Relaxed point defects in Zr4CoRuMn3Fe3 (P3m1)

Each is one defect in a periodic cell, named by the atoms that it adds and removes. Nearby atoms may have rearranged, and its site needn't be the most stable one. Unless it was free, the lattice is the bulk crystal's, which may come from another functional.

One Zr vacancy (Co8Fe24Mn24Ru8Zr31, net moment 2.2 μB), relaxed in r2SCAN:
95
Lattice="5.1337 -8.8918 0 -10.2674 0 0 0 0 -16.3327" pbc="T T T"
Mn -3.843 -8.147 -16.297
Mn -1.291 -8.147 -16.297
Mn 1.288 -8.147 -16.324
Mn 3.846 -8.147 -16.324
Mn -2.567 -5.936 -16.297
Mn 2.567 -5.934 -16.318
Mn -6.412 -3.702 -16.318
Mn -3.856 -3.703 -16.324
Mn -1.278 -3.703 -16.324
Mn 1.278 -3.702 -16.318
Mn -5.135 -1.488 -16.324
Mn 0.001 -1.488 -16.324
Zr -5.119 -5.936 -14.821
Zr -0.015 -5.936 -14.821
Zr -7.701 -1.465 -14.821
Zr -2.567 -1.482 -14.845
Co -2.567 -4.437 -14.273
Co 2.567 -4.446 -14.277
Co -5.126 -0.004 -14.273
Co -0.008 -0.004 -14.273
Zr 2.567 -7.41 -13.794
Zr -5.133 -2.964 -13.794
Zr 0 -2.964 -13.794
Zr -2.567 -7.41 -13.595
Fe -5.147 -7.405 -12.342
Fe 0.013 -7.405 -12.342
Fe -6.392 -5.201 -12.33
Fe -3.861 -5.178 -12.342
Fe -1.272 -5.178 -12.342
Fe 1.259 -5.201 -12.33
Fe -7.701 -2.935 -12.33
Fe -2.567 -2.929 -12.341
Fe -8.986 -0.755 -12.342
Fe -6.415 -0.755 -12.342
Fe -3.82 -0.758 -12.341
Fe -1.313 -0.758 -12.341
Zr 2.567 -7.383 -10.722
Zr -5.157 -2.977 -10.722
Zr 0.023 -2.977 -10.722
Ru -2.567 -4.423 -10.274
Ru 2.567 -4.446 -10.276
Ru -5.114 -0.011 -10.274
Ru -0.02 -0.011 -10.274
Zr -4.99 -6.011 -9.843
Zr -0.143 -6.011 -9.843
Zr -2.567 -1.482 -9.789
Zr -7.701 -1.316 -9.843
Mn 1.283 -8.144 -8.178
Mn 3.85 -8.144 -8.178
Mn 2.567 -5.934 -8.21
Mn -6.412 -3.702 -8.21
Mn -3.856 -3.708 -8.178
Mn -1.278 -3.708 -8.178
Mn 1.279 -3.702 -8.21
Mn -5.14 -1.485 -8.178
Mn 0.006 -1.485 -8.178
Mn -3.858 -8.155 -8.075
Mn -1.276 -8.155 -8.075
Mn -2.567 -5.919 -8.075
Zr -5.139 -5.925 -6.694
Zr 0.005 -5.925 -6.694
Zr -7.701 -1.488 -6.694
Zr -2.567 -1.482 -6.678
Co -2.567 -4.432 -6.111
Co 2.567 -4.446 -6.143
Co -5.122 -0.007 -6.111
Co -0.012 -0.007 -6.111
Zr -2.567 -7.41 -5.604
Zr 2.567 -7.404 -5.633
Zr -5.139 -2.967 -5.633
Zr 0.005 -2.967 -5.633
Fe -5.136 -7.388 -4.169
Fe 0.003 -7.388 -4.169
Fe -6.403 -5.195 -4.172
Fe -3.87 -5.195 -4.169
Fe -1.263 -5.195 -4.169
Fe 1.269 -5.195 -4.172
Fe -7.701 -2.947 -4.172
Fe -2.567 -2.941 -4.165
Fe -8.967 -0.754 -4.169
Fe -6.434 -0.754 -4.169
Fe -3.83 -0.752 -4.165
Fe -1.303 -0.752 -4.165
Zr 2.567 -7.411 -2.554
Zr -5.133 -2.963 -2.554
Zr -0.001 -2.963 -2.554
Zr -2.567 -7.41 -2.538
Ru -5.128 -8.888 -2.086
Ru -0.006 -8.888 -2.086
Ru -2.567 -4.453 -2.086
Ru 2.567 -4.446 -2.087
Zr -5.133 -5.928 -1.593
Zr -0.001 -5.928 -1.593
Zr -7.701 -1.481 -1.593
Zr -2.567 -1.482 -1.596

One Mn vacancy (Co8Fe24Mn23Ru8Zr32, net moment 1.7 μB), relaxed in r2SCAN:
95
Lattice="5.1337 -8.8918 0 -10.2674 0 0 0 0 -16.3327" pbc="T T T"
Mn -3.779 -8.184 -16.302
Mn 1.198 -8.102 -16.321
Mn 3.841 -8.147 -16.327
Mn -2.503 -5.973 -16.302
Mn 2.567 -5.933 -16.324
Mn -6.412 -3.702 -16.324
Mn -3.858 -3.699 -16.327
Mn -1.276 -3.707 -16.327
Mn 1.274 -3.699 -16.318
Mn 0.005 -1.487 -16.327
Mn -5.219 -1.432 -16.321
Zr -5.109 -5.942 -14.831
Zr 0.02 -5.878 -14.813
Zr -7.734 -1.524 -14.813
Zr -2.585 -1.471 -14.84
Co -5.13 -8.888 -14.283
Co -2.569 -4.451 -14.283
Co -7.699 -4.447 -14.289
Co -0.045 -8.866 -14.248
Zr 2.571 -7.397 -13.793
Zr -5.142 -2.974 -13.793
Zr -0.022 -2.951 -13.791
Zr -2.543 -7.423 -13.733
Fe -5.125 -7.393 -12.328
Fe 0.011 -7.38 -12.331
Fe -6.396 -5.199 -12.337
Fe -3.861 -5.202 -12.328
Fe -1.268 -5.196 -12.324
Fe 1.265 -5.185 -12.334
Fe -7.712 -2.949 -12.334
Fe -2.574 -2.941 -12.342
Fe -8.969 -0.75 -12.324
Fe -6.438 -0.766 -12.331
Fe -3.836 -0.749 -12.329
Fe -1.307 -0.746 -12.342
Zr -2.56 -7.414 -10.706
Zr 2.568 -7.406 -10.719
Zr -5.136 -2.967 -10.719
Zr -0.006 -2.961 -10.72
Ru -2.567 -4.441 -10.255
Ru 2.568 -4.447 -10.257
Ru -5.129 -0.003 -10.257
Ru -0.005 -0.002 -10.255
Zr -5.13 -5.93 -9.768
Zr 0.002 -5.926 -9.768
Zr -7.701 -1.485 -9.768
Zr -2.571 -1.48 -9.769
Mn -3.845 -8.15 -8.162
Mn -1.287 -8.149 -8.161
Mn 1.289 -8.148 -8.16
Mn 3.844 -8.149 -8.157
Mn -2.565 -5.933 -8.162
Mn 2.568 -5.934 -8.159
Mn -6.411 -3.703 -8.159
Mn -3.855 -3.701 -8.157
Mn -1.279 -3.7 -8.159
Mn 1.278 -3.702 -8.16
Mn -5.133 -1.489 -8.16
Mn -0.002 -1.489 -8.159
Zr -5.135 -5.927 -6.671
Zr 0.003 -5.927 -6.673
Zr -7.7 -1.485 -6.673
Zr -2.572 -1.479 -6.665
Co -2.568 -4.442 -6.118
Co 2.568 -4.446 -6.116
Co -5.131 -0.002 -6.118
Co -0.004 -0.001 -6.118
Zr -2.563 -7.412 -5.655
Zr 2.567 -7.412 -5.619
Zr -5.132 -2.963 -5.619
Zr -0.005 -2.961 -5.623
Fe -5.13 -7.394 -4.171
Fe 0.001 -7.387 -4.169
Fe -6.396 -5.199 -4.161
Fe -3.862 -5.198 -4.171
Fe -1.265 -5.196 -4.176
Fe 1.269 -5.191 -4.171
Fe -7.704 -2.95 -4.171
Fe -2.575 -2.939 -4.153
Fe -8.967 -0.752 -4.176
Fe -6.436 -0.753 -4.169
Fe -1.309 -0.746 -4.153
Fe -3.853 -0.739 -4.132
Zr -2.554 -7.417 -2.64
Zr -0.014 -2.956 -2.55
Zr 2.569 -7.404 -2.544
Zr -5.138 -2.969 -2.544
Ru -5.11 -8.887 -2.086
Ru -0.048 -8.864 -2.058
Ru -2.559 -4.469 -2.086
Ru -7.697 -4.448 -2.088
Zr -5.102 -5.946 -1.6
Zr 0.025 -5.893 -1.631
Zr -7.718 -1.521 -1.631
Zr -2.58 -1.475 -1.597

One Fe vacancy (Co8Fe23Mn24Ru8Zr32, net moment 3.1 μB), relaxed in r2SCAN:
95
Lattice="5.1337 -8.8918 0 -10.2674 0 0 0 0 -16.3327" pbc="T T T"
Mn 3.844 -8.152 -16.32
Mn -3.847 -8.145 -16.317
Mn -1.289 -8.148 -16.314
Mn 1.29 -8.149 -16.318
Mn -2.57 -5.934 -16.317
Mn 2.572 -5.936 -16.308
Mn -6.408 -3.705 -16.308
Mn -3.852 -3.699 -16.32
Mn -1.274 -3.705 -16.316
Mn 1.282 -3.704 -16.317
Mn -5.132 -1.489 -16.318
Mn 0.005 -1.49 -16.316
Zr -5.148 -5.92 -14.847
Zr 0.002 -5.93 -14.828
Zr -7.697 -1.483 -14.828
Zr -2.562 -1.485 -14.832
Co -7.696 -4.448 -14.283
Co -2.564 -4.448 -14.272
Co -10.264 -0.001 -14.272
Co -5.133 0 -14.276
Zr -2.572 -7.407 -13.795
Zr 2.565 -7.422 -13.797
Zr -5.124 -2.956 -13.797
Zr 0.009 -2.969 -13.788
Fe -5.133 -7.392 -12.355
Fe -3.865 -5.196 -12.355
Fe 0.003 -7.386 -12.328
Fe -1.254 -5.198 -12.333
Fe 1.295 -5.189 -12.338
Fe -7.693 -2.973 -12.338
Fe -2.565 -2.941 -12.333
Fe -8.96 -0.761 -12.333
Fe -6.436 -0.756 -12.328
Fe -3.831 -0.752 -12.331
Fe -1.303 -0.754 -12.333
Zr -2.578 -7.403 -10.728
Zr 2.552 -7.418 -10.703
Zr 0.007 -2.968 -10.726
Zr -5.134 -2.947 -10.703
Ru -5.137 -8.877 -10.275
Ru -7.697 -4.448 -10.302
Ru -2.581 -4.45 -10.275
Ru -5.135 0.001 -10.256
Zr 0 -5.931 -9.771
Zr -7.698 -1.48 -9.771
Zr -2.566 -1.482 -9.767
Zr -5.133 -5.928 -9.726
Mn -3.849 -8.146 -8.164
Mn -1.29 -8.147 -8.162
Mn 1.287 -8.148 -8.156
Mn 3.845 -8.148 -8.163
Mn -2.571 -5.932 -8.164
Mn 2.572 -5.933 -8.167
Mn -6.41 -3.706 -8.167
Mn -3.855 -3.702 -8.163
Mn -1.277 -3.704 -8.173
Mn 1.29 -3.709 -8.196
Mn -5.134 -1.487 -8.156
Mn 0.002 -1.488 -8.173
Zr -5.133 -5.928 -6.668
Zr 0 -5.925 -6.677
Zr -7.703 -1.483 -6.677
Zr -2.565 -1.483 -6.674
Co -2.565 -4.446 -6.116
Co 2.567 -4.446 -6.116
Co -5.135 0.001 -6.113
Co 0.001 -0.001 -6.116
Zr -2.566 -7.41 -5.624
Zr 2.566 -7.41 -5.625
Zr -5.134 -2.963 -5.625
Zr 0.003 -2.966 -5.628
Fe -5.134 -7.39 -4.164
Fe 0 -7.388 -4.164
Fe -6.4 -5.197 -4.164
Fe -3.868 -5.196 -4.164
Fe -1.264 -5.197 -4.166
Fe 1.266 -5.197 -4.164
Fe -7.7 -2.944 -4.164
Fe -2.565 -2.943 -4.165
Fe -8.966 -0.753 -4.166
Fe -6.436 -0.752 -4.164
Fe -3.832 -0.752 -4.164
Fe -1.3 -0.753 -4.165
Zr -2.568 -7.409 -2.545
Zr 2.568 -7.409 -2.544
Zr -5.134 -2.965 -2.544
Zr 0.004 -2.966 -2.546
Ru -0.002 -8.891 -2.086
Ru -2.565 -4.447 -2.087
Ru 2.567 -4.446 -2.084
Ru 0.002 -0.001 -2.087
Zr -5.133 -5.928 -1.585
Zr -0.001 -5.93 -1.591
Zr -7.699 -1.479 -1.591
Zr -2.565 -1.483 -1.591

One Co vacancy (Co7Fe24Mn24Ru8Zr32, net moment 2.1 μB), relaxed in r2SCAN:
95
Lattice="5.1337 -8.8918 0 -10.2674 0 0 0 0 -16.3327" pbc="T T T"
Mn -1.288 -8.151 -16.324
Mn 1.288 -8.151 -16.324
Mn -2.569 -5.931 -16.324
Mn 2.569 -5.931 -16.324
Mn -6.411 -3.701 -16.318
Mn -3.856 -3.701 -16.318
Mn -1.282 -3.701 -16.324
Mn 1.282 -3.701 -16.324
Mn -5.134 -1.489 -16.318
Zr -5.134 -5.861 -14.832
Zr 0 -5.928 -14.843
Zr -7.643 -1.515 -14.832
Zr -2.624 -1.515 -14.832
Co -2.566 -4.446 -14.283
Co 2.566 -4.446 -14.283
Co -5.134 0.001 -14.283
Zr -2.545 -7.397 -13.799
Zr 2.545 -7.397 -13.799
Zr -5.134 -2.964 -13.777
Zr 0 -2.99 -13.799
Fe -5.134 -7.404 -12.397
Fe -8.979 -0.744 -12.397
Fe -1.289 -0.744 -12.397
Fe 0 -7.387 -12.339
Fe -6.401 -5.204 -12.333
Fe -3.866 -5.204 -12.333
Fe -1.263 -5.198 -12.339
Fe 1.263 -5.198 -12.339
Fe -7.707 -2.941 -12.333
Fe -2.56 -2.941 -12.333
Fe -6.44 -0.746 -12.333
Fe -3.827 -0.746 -12.333
Zr -2.574 -7.414 -10.734
Zr 2.574 -7.414 -10.734
Zr -5.134 -2.964 -10.712
Zr 0 -2.955 -10.734
Ru -2.567 -4.446 -10.263
Ru 2.567 -4.446 -10.263
Ru -5.134 0 -10.263
Ru 0 0 -10.289
Zr -5.134 -5.937 -9.771
Zr 0 -5.928 -9.779
Zr -7.708 -1.478 -9.771
Zr -2.559 -1.478 -9.771
Mn -3.848 -8.149 -8.173
Mn -1.289 -8.148 -8.169
Mn 1.289 -8.148 -8.169
Mn 3.848 -8.149 -8.173
Mn -2.567 -5.934 -8.169
Mn 2.567 -5.934 -8.169
Mn -6.413 -3.702 -8.165
Mn -3.855 -3.702 -8.165
Mn -1.278 -3.701 -8.169
Mn 1.278 -3.701 -8.169
Mn -5.134 -1.487 -8.165
Mn 0 -1.485 -8.173
Zr -5.134 -5.93 -6.676
Zr 0 -5.928 -6.677
Zr -7.702 -1.481 -6.676
Zr -2.565 -1.481 -6.676
Co -2.566 -4.446 -6.12
Co 2.566 -4.446 -6.12
Co -5.134 0.001 -6.12
Co 0 0 -6.118
Zr -2.569 -7.411 -5.629
Zr 2.569 -7.411 -5.629
Zr -5.134 -2.964 -5.628
Zr 0 -2.962 -5.629
Fe -5.134 -7.39 -4.163
Fe 0 -7.389 -4.17
Fe -6.399 -5.197 -4.168
Fe -3.868 -5.197 -4.168
Fe -1.266 -5.197 -4.17
Fe 1.266 -5.197 -4.17
Fe -7.701 -2.943 -4.168
Fe -2.567 -2.943 -4.168
Fe -8.967 -0.751 -4.163
Fe -6.435 -0.751 -4.168
Fe -3.832 -0.751 -4.168
Fe -1.301 -0.751 -4.163
Zr -5.134 -2.964 -2.553
Zr -2.564 -7.408 -2.547
Zr 2.564 -7.408 -2.547
Zr 0 -2.967 -2.547
Ru 0 -8.891 -2.091
Ru -2.566 -4.446 -2.091
Ru 2.566 -4.446 -2.091
Ru 0 0 -2.075
Zr -5.134 -5.914 -1.593
Zr 0 -5.928 -1.606
Zr -7.689 -1.489 -1.593
Zr -2.579 -1.489 -1.593
Mn -3.816 -8.131 -0.016
Mn 3.816 -8.131 -0.016
Mn 0 -1.521 -0.016

One Ru vacancy (Co8Fe24Mn24Ru7Zr32, net moment 2.9 μB), relaxed in r2SCAN:
95
Lattice="5.1337 -8.8918 0 -10.2674 0 0 0 0 -16.3327" pbc="T T T"
Mn -3.847 -8.149 -16.32
Mn -1.29 -8.147 -16.322
Mn 1.29 -8.147 -16.322
Mn 3.847 -8.149 -16.32
Mn -2.567 -5.935 -16.322
Mn 2.567 -5.935 -16.322
Mn -6.411 -3.702 -16.318
Mn -3.856 -3.702 -16.318
Mn -1.277 -3.701 -16.322
Mn 1.277 -3.701 -16.322
Mn -5.134 -1.489 -16.318
Mn 0 -1.486 -16.32
Zr -5.134 -5.939 -14.83
Zr 0 -5.928 -14.837
Zr -7.71 -1.477 -14.83
Zr -2.558 -1.477 -14.83
Co -7.7 -4.445 -14.28
Co -2.568 -4.445 -14.28
Co -5.134 -0.001 -14.28
Co 0 0 -14.261
Zr -2.574 -7.414 -13.795
Zr 2.574 -7.414 -13.795
Zr -5.134 -2.964 -13.801
Zr 0 -2.956 -13.795
Fe 0 -7.387 -12.338
Fe -6.398 -5.211 -12.339
Fe -3.869 -5.211 -12.339
Fe -1.264 -5.198 -12.338
Fe 1.264 -5.198 -12.338
Fe -7.712 -2.935 -12.339
Fe -2.556 -2.935 -12.339
Fe -6.447 -0.745 -12.339
Fe -3.82 -0.745 -12.339
Fe -5.134 -7.436 -12.244
Fe -9.007 -0.728 -12.244
Fe -1.26 -0.728 -12.244
Zr -2.543 -7.396 -10.738
Zr 2.543 -7.396 -10.738
Zr -5.134 -2.964 -10.734
Zr 0 -2.991 -10.738
Ru 0 -8.889 -10.272
Ru -2.565 -4.447 -10.272
Ru 2.565 -4.447 -10.272
Zr -5.134 -5.866 -9.771
Zr 0 -5.928 -9.769
Zr -7.647 -1.513 -9.771
Zr -2.621 -1.513 -9.771
Mn -1.292 -8.158 -8.174
Mn 1.292 -8.158 -8.174
Mn -3.836 -8.143 -8.151
Mn 3.836 -8.143 -8.151
Mn -2.577 -5.932 -8.174
Mn 2.577 -5.932 -8.174
Mn -6.409 -3.7 -8.161
Mn -3.859 -3.7 -8.161
Mn -1.285 -3.694 -8.174
Mn 1.285 -3.694 -8.174
Mn -5.134 -1.492 -8.161
Mn 0 -1.498 -8.151
Zr -5.134 -5.911 -6.665
Zr 0 -5.928 -6.668
Zr -7.686 -1.491 -6.665
Zr -2.582 -1.491 -6.665
Co 0 -8.889 -6.114
Co -2.564 -4.447 -6.114
Co 2.564 -4.447 -6.114
Co 0 0 -6.113
Zr -2.566 -7.409 -5.628
Zr 2.566 -7.409 -5.628
Zr -5.134 -2.964 -5.623
Zr 0 -2.965 -5.628
Fe -5.134 -7.39 -4.161
Fe 0 -7.389 -4.165
Fe -6.4 -5.199 -4.163
Fe -3.867 -5.199 -4.163
Fe -1.265 -5.197 -4.165
Fe 1.265 -5.197 -4.165
Fe -7.702 -2.943 -4.163
Fe -2.565 -2.943 -4.163
Fe -8.967 -0.751 -4.161
Fe -1.3 -0.751 -4.161
Fe -6.436 -0.75 -4.163
Fe -3.832 -0.75 -4.163
Zr -2.568 -7.41 -2.548
Zr 2.568 -7.41 -2.548
Zr -5.134 -2.964 -2.549
Zr 0 -2.963 -2.548
Ru -7.699 -4.445 -2.087
Ru -2.568 -4.445 -2.087
Ru -5.134 -0.002 -2.087
Ru 0 0 -2.084
Zr -5.134 -5.926 -1.59
Zr 0 -5.928 -1.593
Zr -7.699 -1.483 -1.59
Zr -2.569 -1.483 -1.59
